Relaxed surfaces of Ca2PrZn (I4/mmm)

Miller indices refer to the conventional cell with roughly a = 5.3 Å, c = 18.9 Å. A slab's termination, or an adsorbate's site, needn't be the most stable one. Unless it was free, the lattice is the bulk crystal's, which may come from another functional.

A (001) slab (8 Ca, 4 Pr and 4 Zn atoms), relaxed in r2SCAN+rVV10 with the first 6 atoms held:
16
Lattice="5.2575 0 0 0 5.2575 0 0 0 31.5282" pbc="T T F"
Ca 2.629 0 14.316
Ca 0 2.629 14.316
Ca 2.629 2.629 17.213
Pr 0 0 17.394
Zn 2.629 0 19.032
Zn 0 2.629 19.032
Ca 0 0 7.639
Pr 2.629 2.629 8.034
Zn 2.629 0 9.508
Zn 0 2.629 9.508
Pr 0 0 11.156
Ca 2.629 2.629 11.443
Pr 2.629 2.629 20.669
Ca 0 0 20.846
Ca 2.629 0 23.611
Ca 0 2.629 23.611

A (100) slab (16 Ca, 8 Pr and 8 Zn atoms), relaxed in r2SCAN+rVV10:
32
Lattice="5.2575 0 0 0 18.865 0 0 0 23.4463" pbc="T T F"
Ca 2.629 0 7.625
Ca 0 3.058 7.694
Ca 2.629 9.433 7.722
Ca 0 15.807 7.694
Zn 2.629 4.994 7.925
Zn 2.629 13.871 7.925
Pr 0 6.567 7.98
Pr 0 12.298 7.98
Ca 0 0 10.166
Pr 2.629 3.129 10.33
Pr 2.629 15.736 10.33
Zn 0 4.799 10.415
Zn 0 14.066 10.415
Ca 2.629 6.647 10.541
Ca 0 9.433 10.528
Ca 2.629 12.218 10.541
Ca 2.629 0 12.918
Ca 0 2.785 12.905
Ca 0 16.08 12.905
Zn 2.629 4.633 13.031
Zn 2.629 14.232 13.031
Pr 0 6.303 13.116
Pr 0 12.562 13.116
Ca 2.629 9.433 13.28
Pr 2.629 2.865 15.467
Zn 0 4.439 15.521
Zn 0 14.426 15.521
Pr 2.629 16 15.467
Ca 0 0 15.724
Ca 2.629 6.374 15.752
Ca 0 9.433 15.821
Ca 2.629 12.491 15.752

A (116) slab (40 Ca, 20 Pr and 20 Zn atoms), relaxed in r2SCAN+rVV10 with the first 20 atoms held:
80
Lattice="7.4353 0 0 0 29.2137 0 0 0 27.5635" pbc="T T F"
Ca 1.859 10.349 12.581
Ca 5.576 10.349 12.581
Ca 1.859 24.956 12.581
Ca 5.576 24.956 12.581
Ca 3.718 13.639 13.593
Ca 3.718 28.246 13.593
Pr 0 13.756 13.732
Pr 0 28.363 13.732
Zn 1.859 1.626 13.782
Zn 5.576 1.626 13.782
Pr 0 4.103 13.832
Zn 1.859 16.233 13.782
Zn 5.576 16.233 13.782
Pr 0 18.71 13.832
Ca 3.718 4.22 13.971
Ca 3.718 18.827 13.971
Ca 1.859 7.51 14.982
Ca 5.576 7.51 14.982
Ca 1.859 22.117 14.982
Ca 5.576 22.117 14.982
Ca 1.864 1.674 7.921
Ca 5.571 1.674 7.921
Ca 3.718 5.053 8.696
Ca 3.718 19.492 8.831
Ca 3.718 9.65 9.023
Ca 3.718 24.216 9.012
Pr 0 4.845 9.067
Pr 0 19.447 9.104
Pr 0 9.783 9.263
Zn 1.656 21.892 9.326
Zn 5.779 21.892 9.326
Pr 0 24.31 9.272
Zn 1.638 7.36 9.378
Zn 5.797 7.36 9.378
Ca 1.862 13.166 10.122
Ca 5.574 13.166 10.122
Ca 1.866 27.781 10.13
Ca 5.569 27.781 10.13
Ca 0 1.868 11.204
Ca 0 16.475 11.158
Pr 3.718 2.016 11.264
Zn 1.914 4.487 11.356
Zn 5.521 4.487 11.356
Pr 3.718 16.596 11.359
Zn 1.897 19.045 11.375
Zn 5.538 19.045 11.375
Pr 3.718 21.567 11.538
Pr 3.718 6.99 11.567
Ca 0 7.016 11.836
Ca 0 21.632 11.835
Ca 0 10.835 15.729
Ca 0 25.45 15.727
Pr 3.718 10.899 16.026
Pr 3.718 25.476 15.996
Zn 1.897 13.422 16.188
Zn 5.538 13.422 16.188
Pr 3.718 15.87 16.205
Zn 1.914 27.979 16.208
Zn 5.521 27.979 16.208
Pr 3.718 1.236 16.3
Ca 0 1.385 16.36
Ca 0 15.991 16.406
Ca 1.866 4.685 17.434
Ca 5.569 4.685 17.434
Ca 1.862 19.3 17.441
Ca 5.574 19.3 17.441
Zn 1.656 10.574 18.237
Zn 5.779 10.574 18.237
Zn 1.638 25.106 18.186
Zn 5.797 25.106 18.186
Pr 0 8.157 18.291
Pr 0 22.684 18.3
Pr 0 13.019 18.46
Ca 3.718 22.816 18.541
Pr 0 27.621 18.496
Ca 3.718 8.25 18.551
Ca 3.718 12.974 18.733
Ca 3.718 27.413 18.867
Ca 1.864 1.579 19.643
Ca 5.571 1.579 19.643
